Relaxed point defects in AsSb3S4Br4 (P1)

Each is one defect in a periodic cell, named by the atoms that it adds and removes. Nearby atoms may have rearranged, and its site needn't be the most stable one. Unless it was free, the lattice is the bulk crystal's, which may come from another functional.

One interstitial Sb atom (As4Br16S16Sb13, charge +5), loosely relaxed in r2SCAN+rVV10:
49
Lattice="-8.2396 -7.8412 0.0424 -8.3954 8.0039 0.0017 0.1044 -7.8977 -9.6557" pbc="T T T"
S -9.468 -11.581 -9.181
S -1.203 -7.854 -9.213
S -9.573 -7.719 -9.177
S -9.584 -3.827 -9.2
As -15.624 -7.69 -8.966
As -7.379 -7.655 -8.588
As -7.343 -11.173 -8.383
As -7.445 -4.147 -8.444
Br -4.262 -9.715 -7.925
Br -4.27 -5.836 -7.905
Br -12.449 -9.694 -7.814
Br -12.556 -5.916 -7.849
Br -8.182 -9.746 -6.594
Br -8.236 -5.649 -6.64
Br -0.372 -5.409 -6.484
Sb -11.315 -7.724 -6.353
Br -8.463 -2.118 -6.377
Sb -3.26 -7.812 -6.215
Sb -7.457 0.266 -6.082
Sb -11.464 -3.711 -5.971
Sb -3.139 -3.956 -5.934
S -5.549 -7.817 -5.21
S -13.816 -3.766 -5.151
S -5.49 -3.916 -5.111
S -5.218 0.021 -5.05
S -2.787 -5.886 -4.288
S -10.952 -5.653 -4.334
S -2.67 -2.012 -4.296
S -11.127 -1.731 -4.342
Sb -5.115 -5.926 -3.451
Sb -13.451 -1.761 -3.491
Br -8.095 0.218 -3.48
Sb -13.178 -5.613 -3.267
Sb -4.911 -2.102 -3.26
Br -8.316 -7.757 -3.194
Br -8.189 4.114 -2.997
Br -8.083 -3.801 -2.946
Br -3.905 0.131 -1.607
Br -12.314 0.166 -1.608
Br -12.297 -3.705 -1.487
Br -4.012 -3.924 -1.43
Sb -1.01 -1.879 -1.44
Sb -9.231 -5.78 -1.339
Sb -9.463 -1.874 -1.281
Sb -9.54 2.236 -1.3
S -6.876 -5.938 -0.469
S -7.037 6.23 -0.545
S -7.045 -1.628 -0.405
S -7.105 2.074 -0.435

One interstitial Sb atom (As4Br16S16Sb13, charge -1), loosely relaxed in r2SCAN+rVV10:
49
Lattice="-8.2396 -7.8412 0.0424 -8.3954 8.0039 0.0017 0.1044 -7.8977 -9.6557" pbc="T T T"
S -1.122 -7.983 -9.158
S -9.523 -3.859 -9.191
S -9.538 -11.537 -9.071
S -9.587 -7.702 -9.136
As -7.262 -3.765 -8.73
As -7.358 -11.29 -8.4
As -15.606 -7.467 -8.447
As -7.451 -7.518 -8.369
Br -4.172 -10.092 -8.066
Br -4.28 -5.714 -8.103
Br -12.519 -9.709 -7.91
Br -12.425 -5.84 -7.901
Br -8.29 -5.87 -6.598
Br -8.297 -2.164 -6.561
Br -8.295 -9.494 -6.546
Br -0.308 -4.842 -6.305
Sb -3.307 -3.877 -6.27
Sb -2.855 -7.789 -6.157
Sb -11.44 -3.77 -6.249
Sb -11.212 -7.781 -5.999
Sb -8.297 0.602 -5.931
S -13.717 -3.847 -5.262
S -5.603 -7.867 -5.203
S -5.569 -3.893 -5.224
S -5.323 0.035 -5.232
S -11.022 -1.692 -4.451
S -2.799 -5.926 -4.431
S -2.684 -1.972 -4.375
S -10.922 -5.793 -4.335
Sb -5.163 -5.976 -3.603
Sb -13.397 -1.723 -3.611
Sb -13.242 -5.771 -3.492
Sb -4.983 -1.957 -3.465
Br -8.192 3.878 -3.116
Br -8.181 -3.919 -2.933
Br -8.042 0.002 -2.912
Br -8.115 -7.705 -2.847
Br -3.899 -3.928 -1.672
Br -12.162 -3.804 -1.683
Br -12.437 0.145 -1.604
Br -3.959 0.056 -1.598
Sb -0.962 -1.944 -1.291
Sb -9.417 2.182 -1.326
Sb -9.403 -1.763 -1.206
Sb -9.318 -5.717 -1.105
S -7.009 5.776 -0.578
S -7.051 -1.791 -0.376
S -7.075 2.067 -0.421
S -7.033 -5.636 -0.064

One interstitial Sb atom (As4Br16S16Sb13, charge -3), loosely relaxed in r2SCAN+rVV10:
49
Lattice="-8.2396 -7.8412 0.0424 -8.3954 8.0039 0.0017 0.1044 -7.8977 -9.6557" pbc="T T T"
S -9.576 -7.842 -9.162
S -9.271 -3.843 -9.221
S -9.576 -11.61 -9.143
S -1.344 -7.471 -8.999
As -7.044 -3.43 -8.793
As -7.381 -11.59 -8.528
As -7.397 -7.645 -8.471
As -7.63 0.454 -8.258
Br -4.032 -9.787 -7.962
Br -12.485 -9.665 -8.027
Br -12.496 -5.695 -7.954
Br -4.359 -5.859 -7.864
Br -8.577 -9.634 -6.743
Br -8.292 -5.867 -6.682
Br -8.501 -1.299 -6.613
Br -0.289 -5.441 -6.454
Sb -11.408 -7.687 -6.236
Sb -3.167 -3.895 -6.189
Sb -11.255 -3.651 -6.044
Sb -11.419 0.107 -6.037
S -5.502 0.179 -5.353
S -5.545 -3.845 -5.313
S -5.439 -7.926 -5.168
S -13.639 -3.73 -5.226
S -2.906 -1.834 -4.459
S -10.867 -5.77 -4.432
S -10.939 -1.78 -4.396
S -2.784 -5.76 -4.35
Sb -8.137 -10.296 -3.749
Sb -5.259 -1.865 -3.696
Sb -13.658 -1.851 -3.48
Sb -13.132 -5.791 -3.442
Sb -5.084 -5.83 -3.44
Br -7.774 3.043 -3.269
Br -8.194 -3.778 -3.218
Br -8.154 -0.14 -3.201
Br -8.142 -7.498 -3.053
Br -4.006 -3.785 -1.689
Br -3.978 0.086 -1.688
Br -12.389 0.416 -1.551
Br -12.255 -3.914 -1.49
Sb -9.301 -1.898 -1.437
Sb -1.087 -1.972 -1.179
Sb -9.388 1.951 -1.168
Sb -9.433 -5.706 -1.098
S -7.038 1.721 -0.456
S -7.035 -1.943 -0.426
S -7.054 -5.578 -0.322
S -7.165 6.435 -0.268

One interstitial Sb atom (As4Br16S16Sb13, charge +2, atomic moments summing to 0.7 μB), loosely relaxed in r2SCAN+rVV10:
49
Lattice="-8.2396 -7.8412 0.0424 -8.3954 8.0039 0.0017 0.1044 -7.8977 -9.6557" pbc="T T T"
S -9.496 -7.753 -9.281
S -9.529 -3.908 -9.255
S -9.418 -11.599 -9.238
S -1.298 -7.815 -9.116
Sb -14.323 -7.618 -8.866
As -7.326 -7.599 -8.609
As -7.278 -11.3 -8.496
As -7.376 -3.931 -8.521
Br -12.364 -9.754 -7.961
Br -4.143 -5.843 -7.963
Br -12.357 -5.692 -7.986
Br -4.09 -9.795 -7.939
As -8.405 0.211 -7.287
Br -8.169 -9.694 -6.694
Br -8.22 -5.882 -6.712
Br -0.027 -5.399 -6.553
Br -8.318 -2.345 -6.521
Sb -3.167 -7.775 -6.103
Sb -3.089 -3.876 -6.11
Sb -11.392 -3.679 -6.066
Sb -11.246 -7.702 -6.019
S -5.402 0.121 -5.352
S -13.748 -3.789 -5.269
S -5.436 -3.842 -5.299
S -5.476 -7.819 -5.243
S -2.739 -5.828 -4.357
S -2.698 -1.852 -4.373
S -10.956 -5.731 -4.327
S -11.08 -1.742 -4.34
Sb -13.307 -5.778 -3.504
Sb -5.109 -5.772 -3.55
Sb -13.448 -1.86 -3.534
Sb -5.051 -1.848 -3.545
Br -8.141 0.14 -3.255
Br -8.124 -3.874 -3.114
Br -8.257 4.166 -3.123
Br -8.056 -7.829 -3.015
Br -12.254 -3.778 -1.666
Br -3.944 -3.793 -1.705
Br -4.001 0.121 -1.697
Br -12.346 0.199 -1.622
Sb -9.29 -1.815 -1.419
Sb -9.357 2.092 -1.429
Sb -0.945 -1.948 -1.285
Sb -9.143 -5.768 -1.228
S -6.956 -1.745 -0.486
S -7.011 2.088 -0.508
S -6.817 -5.658 -0.435
S -7.016 5.918 -0.42

One interstitial Sb atom (As4Br16S16Sb13, charge -2, atomic moments summing to 0.6 μB), loosely relaxed in r2SCAN+rVV10:
49
Lattice="-8.2396 -7.8412 0.0424 -8.3954 8.0039 0.0017 0.1044 -7.8977 -9.6557" pbc="T T T"
S -9.318 -3.804 -9.286
S -9.555 -11.643 -9.103
S -9.558 -7.818 -9.141
S -1.334 -7.519 -8.998
As -7.1 -3.411 -8.823
As -7.348 -11.594 -8.526
As -7.389 -7.608 -8.419
As -7.635 0.453 -8.264
Br -4.051 -9.784 -7.963
Br -12.517 -9.696 -8.013
Br -12.52 -5.7 -7.952
Br -4.344 -5.839 -7.868
Br -8.547 -9.625 -6.757
Br -8.26 -5.857 -6.686
Br -8.443 -1.45 -6.621
Br -8.504 2.412 -6.46
Sb -11.444 -7.667 -6.222
Sb -3.2 -3.872 -6.175
Sb -11.272 -3.634 -6.06
Sb -3.039 -7.898 -6.033
S -5.546 -3.838 -5.301
S -5.529 0.191 -5.337
S -5.442 -7.909 -5.18
S -13.645 -3.733 -5.239
S -10.86 -5.761 -4.44
S -2.758 -5.763 -4.353
S -10.956 -1.776 -4.389
S -2.919 -1.813 -4.443
Sb -8.151 -10.317 -3.826
Sb -5.272 -1.843 -3.682
Sb -13.669 -1.848 -3.513
Sb -13.122 -5.775 -3.437
Sb -5.048 -5.838 -3.419
Br -8.219 -3.781 -3.168
Br -8.215 -0.108 -3.151
Br -7.748 3.064 -3.245
Br -8.152 -7.501 -3.065
Br -3.998 -3.781 -1.685
Br -3.999 0.096 -1.675
Br -12.36 0.403 -1.564
Br -12.26 -3.901 -1.49
Sb -9.309 -1.908 -1.381
Sb -1.123 -1.935 -1.274
Sb -9.372 1.94 -1.183
Sb -9.437 -5.715 -1.092
S -7.027 -1.936 -0.413
S -7.025 1.776 -0.431
S -7.051 -5.607 -0.307
S -7.197 6.463 -0.344

One interstitial As atom (As5Br16S16Sb12, charge +1), loosely relaxed in r2SCAN+rVV10:
49
Lattice="-8.2396 -7.8412 0.0424 -8.3954 8.0039 0.0017 0.1044 -7.8977 -9.6557" pbc="T T T"
S -9.507 -7.733 -9.274
S -9.428 -11.59 -9.222
S -9.56 -3.86 -9.228
S -1.551 -7.782 -9.108
As -14.7 -7.632 -8.743
As -7.295 -7.568 -8.723
As -7.31 -11.267 -8.435
As -7.438 -3.895 -8.418
Br -4.296 -5.772 -7.951
Br -12.362 -9.779 -7.914
Br -4.24 -9.846 -7.933
Br -12.353 -5.675 -7.916
As -8.541 0.231 -7.335
Br -8.155 -9.729 -6.679
Br -8.224 -5.789 -6.73
Br 0.043 -5.377 -6.575
Br -8.248 -2.34 -6.511
Sb -3.263 -7.768 -6.087
Sb -11.338 -7.697 -6.09
Sb -3.119 -3.846 -6.14
Sb -11.427 -3.711 -6.102
S -5.464 0.121 -5.355
S -5.565 -7.808 -5.194
S -5.441 -3.875 -5.246
S -13.761 -3.751 -5.231
S -2.747 -5.852 -4.354
S -11.005 -5.722 -4.35
S -2.746 -1.857 -4.382
S -11.099 -1.698 -4.351
Sb -5.09 -1.866 -3.564
Sb -13.347 -5.753 -3.525
Sb -5.076 -5.818 -3.469
Sb -13.424 -1.808 -3.476
Br -8.198 0.168 -3.258
Br -8.227 -7.805 -3.069
Br -8.078 -3.899 -3.009
Br -8.238 4.211 -3.036
Br -4.054 0.14 -1.706
Br -12.3 -3.772 -1.633
Br -4.011 -3.796 -1.646
Br -12.321 0.201 -1.589
Sb -9.334 -1.795 -1.404
Sb -9.394 2.133 -1.418
Sb -9.235 -5.822 -1.186
Sb -1.041 -1.854 -1.232
S -6.993 -1.696 -0.483
S -7.038 2.097 -0.539
S -6.891 -5.945 -0.372
S -7.111 6.161 -0.334

One interstitial As atom (As5Br16S16Sb12, charge +3), loosely relaxed in r2SCAN+rVV10:
49
Lattice="-8.2396 -7.8412 0.0424 -8.3954 8.0039 0.0017 0.1044 -7.8977 -9.6557" pbc="T T T"
S -9.458 -11.661 -9.153
S -1.176 -7.822 -9.181
S -9.555 -7.674 -9.2
S -9.574 -3.757 -9.215
As -7.363 -3.723 -8.795
As -7.314 -11.297 -8.445
As -7.467 -7.402 -8.367
As -15.739 -7.178 -8.36
Br -12.078 -9.737 -8.175
Br -4.181 -5.869 -7.956
Br -4.134 -9.824 -7.941
Br -12.47 -5.767 -7.917
As -6.148 -1.855 -6.773
Br -8.254 -9.765 -6.602
Br -8.329 -5.901 -6.559
Br -8.381 2.05 -6.573
Sb -3.101 -7.756 -6.176
Sb -11.432 -3.707 -6.153
Sb -11.296 -7.64 -6.135
Sb -3.031 -3.805 -6.123
Br -8.509 -1.848 -6.055
S -5.476 -3.659 -5.457
S -5.472 -0.058 -5.416
S -5.466 -7.842 -5.295
S -13.797 -3.789 -5.29
S -11.081 -5.785 -4.358
S -2.849 -5.781 -4.387
S -2.673 -1.86 -4.375
S -11.194 -1.775 -4.318
Sb -13.57 -1.812 -3.656
Sb -5.132 -6.048 -3.412
Sb -13.369 -5.594 -3.416
Sb -4.931 -1.879 -3.323
Br -8.273 3.999 -3.194
Br -8.049 -7.779 -3.059
Br -8.149 -3.852 -3.044
Br -8.177 0.187 -3.03
Br -12.378 -3.92 -1.649
Br -4.007 -3.836 -1.631
Br -4.047 0.082 -1.637
Br -12.498 0.317 -1.642
Sb -9.444 2.187 -1.393
Sb -9.254 -5.685 -1.258
Sb -9.294 -1.757 -1.305
Sb -0.939 -1.835 -1.328
S -7.013 5.91 -0.508
S -6.996 -1.781 -0.362
S -7.09 2.199 -0.409
S -6.948 -5.748 -0.302

One interstitial As atom (As5Br16S16Sb12, charge +5), loosely relaxed in r2SCAN+rVV10:
49
Lattice="-8.2396 -7.8412 0.0424 -8.3954 8.0039 0.0017 0.1044 -7.8977 -9.6557" pbc="T T T"
S -1.352 -7.824 -9.501
As -15.814 -7.684 -9.409
S -9.578 -3.732 -9.257
S -9.443 -11.692 -9.19
S -9.626 -7.687 -9.076
As -7.413 -7.623 -8.526
As -7.332 -11.244 -8.425
As -7.509 -4.076 -8.433
Br -4.23 -9.843 -7.922
Br -4.265 -5.794 -7.948
Br -12.646 -9.606 -7.838
Br -12.692 -5.867 -7.837
As -6.667 0.157 -7.007
Br -8.204 -9.961 -6.574
Br -8.287 -5.507 -6.589
Br -8.157 1.943 -6.457
Br -8.16 -1.659 -6.446
Sb -3.087 -7.797 -6.218
Sb -3.21 -3.886 -6.161
Sb -11.497 -3.711 -6.119
Sb -11.378 -7.711 -6.034
S -5.442 -7.824 -5.346
S -5.5 -3.845 -5.171
S -13.784 -3.792 -5.137
S -5.448 0.111 -5.068
S -2.728 -5.832 -4.425
S -11.072 -1.745 -4.412
S -10.988 -5.719 -4.298
S -2.761 -1.885 -4.32
Sb -5.067 -5.932 -3.589
Sb -13.42 -1.704 -3.585
Br -8.24 -7.867 -3.401
Sb -5.013 -2.073 -3.307
Sb -13.224 -5.581 -3.248
Br -8.202 3.994 -3.118
Br -8.112 -3.625 -3.027
Br -8.264 0.18 -3.002
Sb -0.995 -1.952 -1.741
Br -12.275 0.21 -1.644
Br -4.058 -3.844 -1.54
Br -12.329 -3.747 -1.514
Br -3.979 0.152 -1.519
Sb -9.274 -5.545 -1.437
Sb -9.472 -1.642 -1.31
Sb -9.561 2.137 -1.277
S -6.879 -5.934 -0.699
S -15.272 -1.62 -0.683
S -7.144 2.074 -0.365
S -7.09 -1.594 -0.334

One interstitial As atom (As5Br16S16Sb12, charge -1), loosely relaxed in r2SCAN+rVV10:
49
Lattice="-8.2396 -7.8412 0.0424 -8.3954 8.0039 0.0017 0.1044 -7.8977 -9.6557" pbc="T T T"
S -9.572 -11.651 -9.372
S -9.582 -7.775 -9.289
S -1.267 -7.786 -9.216
S -9.595 -3.686 -9.162
As -7.368 -3.589 -8.638
As -7.533 -11.182 -8.492
As -15.754 -7.33 -8.44
As -7.531 -7.709 -8.279
Br -12.582 -9.79 -7.975
Br -4.133 -5.851 -8.034
Br -12.439 -5.748 -8.025
Br -4.098 -9.879 -7.937
As -8.862 -9.5 -7.222
Br -8.371 -6.025 -6.573
Br -8.46 2.1 -6.639
Br -8.474 -1.805 -6.547
Sb -3.151 -3.825 -6.261
Sb -2.943 -7.774 -6.18
Sb -11.447 -7.701 -6.182
Sb -11.264 -3.753 -6.182
S -5.312 -7.81 -5.357
Br -7.776 -10.054 -5.252
S -13.599 -3.883 -5.335
S -5.473 -3.91 -5.35
S -5.543 0.114 -5.344
S -2.828 -1.865 -4.456
S -10.995 -5.85 -4.388
S -2.696 -5.811 -4.428
S -11.032 -1.779 -4.429
Sb -5.039 -5.869 -3.608
Sb -13.342 -5.779 -3.562
Sb -5.147 -1.906 -3.598
Sb -13.38 -1.834 -3.611
Br -8.125 -3.894 -3.188
Br -8.134 0.22 -3.119
Br -8.327 3.963 -3.056
Br -8.11 -7.737 -3.04
Br -4.017 -3.833 -1.709
Br -12.278 -3.738 -1.72
Br -4.073 0.049 -1.681
Br -12.359 0.122 -1.718
Sb -9.304 -1.725 -1.481
Sb -9.274 -5.761 -1.349
Sb -1.032 -1.803 -1.291
Sb -9.349 2.289 -1.258
S -7.02 -1.787 -0.492
S -7.1 6.094 -0.457
S -6.997 -5.863 -0.374
S -7.072 2.392 -0.362

One interstitial As atom (As5Br16S16Sb12, charge -3), loosely relaxed in r2SCAN+rVV10:
49
Lattice="-8.2396 -7.8412 0.0424 -8.3954 8.0039 0.0017 0.1044 -7.8977 -9.6557" pbc="T T T"
S -9.612 -3.793 -9.158
S -1.283 -7.977 -9.121
S -9.63 -7.618 -9.109
S -9.122 -11.673 -8.994
As -6.798 -11.504 -9.015
As -7.421 -3.732 -8.537
As -7.618 0.13 -8.196
As -7.601 -7.568 -8.128
Br -12.475 -9.818 -7.984
Br -4.186 -5.755 -8.021
Br -4.103 -9.865 -7.826
Br -12.476 -5.709 -7.801
Br -8.372 -9.441 -6.482
Br -8.604 -1.918 -6.501
Br -8.447 1.873 -6.497
Br -8.6 -5.698 -6.414
Sb -3.131 -7.777 -6.174
Sb -11.442 -7.682 -6.153
Sb -3.137 -3.803 -6.124
Sb -11.062 -3.714 -5.834
S -5.495 -7.719 -5.294
S -5.568 0.01 -5.315
S -13.691 -3.772 -5.245
S -5.468 -3.85 -5.216
S -2.732 -5.825 -4.376
S -2.755 -1.846 -4.378
S -11.214 -5.942 -4.286
S -11.248 -1.552 -4.303
Br -9.058 -3.739 -3.881
Sb -13.6 -1.804 -3.575
Sb -5.318 2.113 -3.6
Sb -5.046 -5.85 -3.478
Sb -5.07 -1.823 -3.499
Br -8.264 4.091 -3.189
Br -8.131 0.113 -3.089
Br -8.052 -7.785 -3.044
As -7.094 -3.789 -1.834
Br -12.376 -3.758 -1.743
Br -3.777 -3.865 -1.596
Br -4.025 0.111 -1.635
Br -12.37 0.207 -1.624
Sb -9.002 -1.97 -1.336
Sb -8.942 -5.626 -1.202
Sb -1.016 -1.877 -1.24
Sb -9.392 2.118 -1.197
S -7.078 2.238 -0.292
S -7.092 5.95 -0.338
S -6.921 -1.293 -0.059
S -6.857 -6.277 -0.043

One interstitial As atom (As5Br16S16Sb12, charge +2, atomic moments summing to 0.7 μB), loosely relaxed in r2SCAN+rVV10:
49
Lattice="-8.2396 -7.8412 0.0424 -8.3954 8.0039 0.0017 0.1044 -7.8977 -9.6557" pbc="T T T"
S -9.43 -11.617 -9.224
S -1.543 -7.782 -9.184
S -9.507 -7.722 -9.24
S -9.572 -3.829 -9.226
As -14.631 -7.636 -8.89
As -7.304 -7.59 -8.661
As -7.334 -11.227 -8.422
As -7.474 -3.951 -8.38
Br -12.394 -9.791 -7.917
Br -4.179 -9.782 -7.909
Br -4.222 -5.844 -7.925
Br -12.417 -5.663 -7.93
As -8.488 0.221 -7.477
Br -8.242 -5.75 -6.692
Br -8.198 -9.758 -6.63
Br -8.324 -2.27 -6.473
Br -8.433 2.519 -6.537
Sb -3.18 -7.78 -6.055
Sb -11.36 -7.694 -6.101
Sb -3.122 -3.846 -6.14
Sb -11.446 -3.72 -6.103
S -5.447 -3.888 -5.256
S -5.475 0.118 -5.335
S -5.484 -7.811 -5.201
S -13.775 -3.738 -5.226
S -2.769 -1.845 -4.392
S -2.729 -5.84 -4.341
S -11.028 -5.72 -4.346
S -11.091 -1.738 -4.33
Sb -13.367 -5.757 -3.504
Sb -5.064 -5.803 -3.48
Sb -5.105 -1.867 -3.543
Sb -13.424 -1.819 -3.459
Br -8.189 0.173 -3.189
Br -8.207 -7.793 -3.123
Br -8.094 -3.866 -3.019
Br -8.229 4.2 -3.045
Br -4.082 0.132 -1.706
Br -12.298 -3.774 -1.617
Br -3.994 -3.798 -1.647
Br -12.264 0.198 -1.601
Sb -9.363 -1.787 -1.373
Sb -9.41 2.14 -1.392
Sb -9.223 -5.798 -1.271
Sb -1.013 -1.868 -1.299
S -7.049 2.109 -0.466
S -6.877 -5.911 -0.428
S -6.997 -1.686 -0.444
S -7.086 6.171 -0.375

One interstitial As atom (As5Br16S16Sb12, charge +4, atomic moments summing to 0.7 μB), loosely relaxed in r2SCAN+rVV10:
49
Lattice="-8.2396 -7.8412 0.0424 -8.3954 8.0039 0.0017 0.1044 -7.8977 -9.6557" pbc="T T T"
S -1.326 -7.822 -9.496
As -15.766 -7.658 -9.352
S -9.448 -11.713 -9.198
S -9.583 -3.723 -9.248
S -9.61 -7.683 -9.096
As -7.41 -7.615 -8.526
As -7.499 -4.022 -8.459
As -7.346 -11.253 -8.434
Br -4.212 -9.828 -7.97
Br -4.257 -5.821 -7.981
Br -12.586 -9.584 -7.8
Br -12.636 -5.891 -7.798
As -6.59 0.142 -6.971
Br -8.226 -9.966 -6.574
Br -8.279 -5.504 -6.629
Br -8.157 -1.678 -6.468
Br -8.149 1.917 -6.439
Sb -3.109 -7.803 -6.247
Sb -3.187 -3.885 -6.144
Sb -11.483 -3.698 -6.109
Sb -11.329 -7.711 -5.937
S -5.456 -7.818 -5.363
S -5.491 -3.88 -5.207
S -13.786 -3.752 -5.176
S -5.385 0.104 -4.938
S -2.725 -5.855 -4.437
S -11.073 -1.731 -4.408
S -11.019 -5.642 -4.274
S -2.766 -1.956 -4.314
Sb -5.065 -5.928 -3.595
Sb -13.424 -1.696 -3.589
Br -8.299 -7.827 -3.403
Sb -13.291 -5.545 -3.255
Sb -5.036 -2.098 -3.302
Br -8.146 -3.634 -3.054
Br -8.218 3.997 -3.109
Br -8.262 0.175 -2.99
Sb -1.034 -1.915 -1.666
Br -4.021 0.128 -1.616
Br -12.283 0.207 -1.632
Sb -9.315 -5.603 -1.459
Br -4.033 -3.907 -1.536
Br -12.334 -3.686 -1.51
Sb -9.469 -1.684 -1.299
Sb -9.549 2.162 -1.308
S -6.923 -5.91 -0.751
S -15.315 -1.626 -0.717
S -7.145 2.085 -0.364
S -7.084 -1.617 -0.339

One interstitial As atom (As5Br16S16Sb12, charge -2, atomic moments summing to 0.6 μB), loosely relaxed in r2SCAN+rVV10:
49
Lattice="-8.2396 -7.8412 0.0424 -8.3954 8.0039 0.0017 0.1044 -7.8977 -9.6557" pbc="T T T"
S -1.264 -7.863 -9.157
S -9.608 -3.79 -9.17
S -9.645 -7.623 -9.092
S -9.157 -11.746 -8.977
As -6.835 -11.57 -9.027
As -7.406 -3.73 -8.582
As -7.583 0.184 -8.19
As -7.622 -7.573 -8.1
Br -12.449 -9.792 -7.954
Br -4.192 -5.758 -7.985
Br -4.087 -9.846 -7.828
Br -12.496 -5.71 -7.799
Br -8.667 -1.798 -6.59
Br -8.387 -9.441 -6.504
Br -8.361 1.931 -6.501
Br -8.488 -5.755 -6.446
Sb -3.116 -7.777 -6.138
Sb -11.435 -7.68 -6.118
Sb -3.126 -3.811 -6.122
Sb -11.169 -3.719 -5.868
S -5.479 -7.741 -5.271
S -5.562 0.024 -5.298
S -13.706 -3.763 -5.218
S -5.457 -3.829 -5.213
S -2.731 -5.818 -4.35
S -2.763 -1.832 -4.365
S -11.183 -5.891 -4.259
S -11.221 -1.608 -4.29
Br -8.867 -3.762 -4
Sb -5.285 2.095 -3.557
Sb -5.048 -5.849 -3.478
Sb -13.57 -1.793 -3.53
Sb -5.087 -1.821 -3.503
Br -8.305 4.154 -3.197
Br -8.099 -7.819 -3.056
Br -8.158 0.095 -3.052
As -7.122 -3.68 -1.875
Br -12.343 -3.771 -1.711
Br -3.817 -3.857 -1.579
Br -4.045 0.144 -1.606
Br -12.361 0.21 -1.624
Sb -9.084 -1.993 -1.309
Sb -0.984 -1.951 -1.33
Sb -9.403 2.082 -1.18
Sb -9.046 -5.78 -1.089
S -7.088 5.962 -0.363
S -7.08 2.253 -0.303
S -6.833 -6.264 -0.129
S -6.952 -1.381 -0.09

One interstitial S atom (As4Br16S17Sb12, charge +2), loosely relaxed in r2SCAN+rVV10:
49
Lattice="-8.2396 -7.8412 0.0424 -8.3954 8.0039 0.0017 0.1044 -7.8977 -9.6557" pbc="T T T"
S -1.138 -7.819 -9.208
S -9.516 -3.754 -9.15
S -9.677 -11.74 -9.081
S -9.393 -7.716 -9.142
As -7.331 -3.678 -8.57
As -7.326 -7.24 -8.313
As -7.512 -0.106 -8.256
Br -4.172 -9.881 -7.967
Br -12.503 -9.737 -7.972
Br -4.268 -5.835 -7.974
Br -12.546 -5.716 -7.95
As -7.674 -11.703 -7.939
Br -8.23 -5.908 -6.502
Br -8.317 -1.636 -6.547
Br -8.429 2.088 -6.51
Br -8.355 -9.888 -6.428
Sb -3.077 -7.796 -6.194
Sb -11.396 -7.693 -6.169
Sb -3.173 -3.815 -6.223
Sb -11.491 -3.741 -6.216
S -5.408 -7.807 -5.263
S -5.466 -3.849 -5.255
S -5.485 0.073 -5.283
S -13.773 -3.775 -5.229
S -2.673 -5.874 -4.471
S -2.722 -1.815 -4.469
S -11.024 -5.791 -4.399
S -11.064 -1.724 -4.411
Sb -4.958 -5.876 -3.556
Sb -5.018 -1.831 -3.591
Sb -13.317 -5.747 -3.487
Sb -13.368 -1.777 -3.521
Br -8.464 -3.758 -3.194
Br -8.031 -7.777 -2.992
Br -8.125 4.102 -3.017
Br -8.095 0.1 -2.92
Br -3.332 -3.9 -1.927
Br -12.299 -3.773 -1.641
Br -3.99 0.119 -1.615
Br -12.283 0.211 -1.604
Sb -1.005 -1.857 -1.372
Sb -9.357 -5.664 -1.305
Sb -9.386 -1.834 -1.282
Sb -9.401 2.194 -1.301
S -6.147 -3.773 -0.936
S -7.026 -5.531 -0.312
S -7.001 2.295 -0.306
S -7.048 6.066 -0.31
S -7.081 -2.116 -0.178

One interstitial S atom (As4Br16S17Sb12, charge +4), loosely relaxed in r2SCAN+rVV10:
49
Lattice="-8.2396 -7.8412 0.0424 -8.3954 8.0039 0.0017 0.1044 -7.8977 -9.6557" pbc="T T T"
S -1.113 -7.816 -9.173
S -9.524 -3.614 -9.116
S -9.589 -11.912 -8.966
S -8.89 -8.091 -8.904
As -15.504 -7.535 -8.619
As -7.403 -3.256 -8.355
Br -4.25 -9.946 -8.113
As -6.982 -6.973 -8.135
Br -12.362 -9.713 -7.954
Br -12.26 -5.871 -8.04
Br -4.165 -5.92 -8.025
As -7.632 -11.961 -7.903
Br -8.295 -1.81 -6.565
Br -8.29 -5.709 -6.502
Br -8.284 1.997 -6.461
Br -8.329 -10.251 -6.262
Sb -11.464 -3.991 -6.269
Sb -3.114 -7.669 -6.213
Sb -3.075 -3.795 -6.157
Sb -11.277 -7.855 -6.124
S -5.426 -7.903 -5.329
S -13.756 -3.863 -5.319
S -5.458 -3.862 -5.286
S -5.396 0.071 -5.348
S -2.725 -5.881 -4.427
S -10.946 -5.707 -4.449
S -2.732 -1.958 -4.382
S -11.099 -1.843 -4.421
Sb -13.285 -5.798 -3.565
Sb -5.1 -1.912 -3.618
Sb -13.493 -1.813 -3.616
Sb -5.049 -5.815 -3.529
Br -8.049 -7.917 -3.162
Br -8.341 0.093 -3.203
Br -8.193 -3.631 -3.035
Br -8.256 3.907 -2.988
Sb -9.979 -1.769 -2.209
Br -3.663 0.194 -1.867
Br -3.951 -3.968 -1.732
Br -12.212 -3.749 -1.663
Br -12.257 0.096 -1.683
Sb -0.996 -1.723 -1.395
Sb -9.253 -5.711 -1.109
Sb -9.248 2.345 -1.088
S -6.87 -5.866 -0.36
S -7.031 6.188 -0.424
S -6.904 2.296 -0.282
S -7.739 -1.622 -0.152
S -5.887 -1.059 -0.185
